Relaxed structures from a DFT study of the aqueous equilibrium C2H8NO⁺ ⇌ C2H7NO + H⁺; ligand, in any protonation state: ethanolamine

They can include metastable forms and fragments. Learned potentials proposed many of the starting structures.

A dissolved species (2 C, 8 H, 1 N and 1 O atoms, charge +1, singlet), relaxed in B3LYP-D4 in a continuum of water:
12
pbc="F F F"
N -0.397 0.378 1.264
C -0.702 0.026 -0.157
C 0.484 -0.659 -0.814
O 1.652 0.151 -0.813
H -1.184 0.866 1.71
H 0.425 0.996 1.325
H -1.578 -0.637 -0.154
H -0.961 0.962 -0.671
H 0.19 -0.945 -1.838
H 0.741 -1.578 -0.264
H 1.523 0.9 -1.416
H -0.193 -0.459 1.828

A dissolved species (2 C, 8 H, 1 N and 1 O atoms, charge +1, singlet), relaxed in B3LYP-D4 in a continuum of water:
12
pbc="F F F"
N -1.331 -0.01 0.445
C -0.349 0.321 -0.633
C 1.073 0.163 -0.143
O 1.29 -1.205 0.191
H -1.233 0.617 1.256
H -2.301 0.072 0.11
H -0.535 1.357 -0.943
H -0.558 -0.352 -1.475
H 1.247 0.811 0.734
H 1.748 0.49 -0.952
H -1.204 -0.974 0.785
H 2.152 -1.29 0.625

A dissolved species with 12 outer waters (2 C, 32 H, 1 N and 13 O atoms, charge +1, singlet), relaxed in B3LYP-D4 in a continuum of water:
48
pbc="F F F"
N -0.945 1.569 0.144
C 0.047 2.228 -0.743
C 1.451 2.234 -0.161
O 2.028 0.933 -0.086
H -1.021 2.06 1.065
H -1.887 1.572 -0.299
H -0.285 3.264 -0.901
H 0.032 1.71 -1.711
H 1.452 2.704 0.836
H 2.081 2.85 -0.822
H -0.729 0.564 0.313
H 1.926 0.568 0.828
O -1.127 3.006 2.582
H -2.011 2.968 2.976
H -0.54 2.521 3.217
O 1.856 -0.069 2.441
H 2.762 -0.217 2.752
H 1.435 -0.969 2.424
O -2.137 1.479 -3.674
H -2.787 1.356 -4.382
H -2.643 1.353 -2.833
O 0.658 -2.488 2.25
H 0.279 -2.914 3.034
H 1.276 -3.153 1.839
O -3.387 -1.469 -0.609
H -2.465 -1.501 -0.244
H -3.962 -1.73 0.125
O 1.101 -1.079 -1.684
H 1.484 -0.312 -1.191
H 0.738 -0.714 -2.53
O 0.055 -0.124 -4.02
H 0.697 0.441 -4.476
H -0.742 0.45 -3.89
O 0.617 1.652 4.186
H 1.051 0.992 3.591
H 0.197 1.127 4.884
O -0.819 -1.31 0.236
H -0.167 -1.34 -0.507
H -0.383 -1.779 0.983
O 2.516 -3.382 -1.565
H 2.043 -2.514 -1.656
H 3.424 -3.208 -1.854
O 2.336 -4.202 1.029
H 2.446 -3.901 0.089
H 3.225 -4.167 1.412
O -3.402 1.156 -1.267
H -3.517 0.199 -1.023
H -4.256 1.584 -1.106

A dissolved species with 12 outer waters (2 C, 32 H, 1 N and 13 O atoms, charge +1, singlet), relaxed in B3LYP-D4 in a continuum of water:
48
pbc="F F F"
N -0.724 1.029 -0.969
C 0.315 1.895 -1.584
C 1.649 1.735 -0.884
O 2.074 0.377 -0.988
H -0.979 1.34 0.003
H -1.6 1.005 -1.523
H -0.027 2.935 -1.511
H 0.396 1.622 -2.645
H 1.563 2.023 0.179
H 2.377 2.407 -1.367
H -0.411 0.052 -0.915
H 3.034 0.29 -0.731
O 1.14 -1.13 -3.119
H 1.536 -0.613 -2.379
H 1.737 -1.881 -3.251
O -1.399 -2.04 -2.418
H -1.254 -2.399 -1.512
H -0.512 -1.703 -2.689
O 3.842 -2.099 1.458
H 2.871 -1.965 1.32
H 4.032 -2.982 1.106
O -2.516 -1.773 1.943
H -1.822 -1.262 2.415
H -3.03 -1.086 1.452
O -1.598 1.769 1.565
H -1.376 2.686 1.851
H -1.121 1.152 2.167
O 4.59 -0.018 -0.167
H 4.431 -0.814 0.401
H 5.185 -0.319 -0.871
O 1.244 -1.366 0.996
H 0.565 -1.983 0.63
H 1.459 -0.734 0.27
O -0.873 -2.923 0.15
H -0.842 -3.881 0.291
H -1.536 -2.569 0.806
O -3.788 0.298 0.607
H -3.119 0.943 0.921
H -3.615 0.198 -0.356
O -3.127 0.007 -2.107
H -2.56 -0.789 -2.3
H -3.733 0.103 -2.856
O -0.344 -0.265 2.907
H 0.075 -0.264 3.78
H 0.328 -0.628 2.272
O -1.017 4.388 2.226
H -1.449 4.691 3.04
H -0.071 4.541 2.385

A dissolved species with 12 outer waters (2 C, 32 H, 1 N and 13 O atoms, charge +1, singlet), relaxed in B3LYP-D4 in a continuum of water:
48
pbc="F F F"
N 0.083 1.081 -0.656
C 0.762 1.349 -1.951
C 2.25 1.078 -1.868
O 2.468 -0.303 -1.582
H 0.349 1.767 0.084
H -0.955 1.096 -0.753
H 0.585 2.402 -2.21
H 0.292 0.714 -2.713
H 2.711 1.706 -1.085
H 2.703 1.347 -2.835
H 0.312 0.144 -0.302
H 3.406 -0.544 -1.792
O 5.037 -0.932 -2.151
H 5.118 -1.572 -2.876
H 5.478 -1.358 -1.399
O -2.652 0.491 -0.787
H -3.444 0.987 -1.042
H -2.53 -0.226 -1.466
O -3.348 1.781 3.105
H -2.944 0.972 2.7
H -3.275 1.65 4.063
O -2.162 -0.33 1.82
H -2.323 -0.034 0.894
H -1.209 -0.128 2.02
O 0.391 -3.43 0.445
H 0.657 -4.352 0.578
H -0.505 -3.337 0.867
O 0.499 -2.255 -2.062
H 1.183 -1.559 -1.95
H 0.469 -2.721 -1.195
O -2.031 -3.052 1.597
H -2.759 -3.335 1.022
H -2.135 -2.069 1.682
O 0.542 2.798 1.542
H 1.252 3.443 1.677
H -0.306 3.255 1.787
O -2.067 -1.493 -2.51
H -1.111 -1.73 -2.373
H -2.139 -1.255 -3.447
O -1.835 3.882 2.23
H -2.315 4.259 1.477
H -2.403 3.135 2.551
O 0.397 0.201 2.556
H 1.035 -0.31 1.999
H 0.54 1.141 2.31
O 2.107 -1.318 1.022
H 2.279 -0.932 0.135
H 1.544 -2.105 0.844
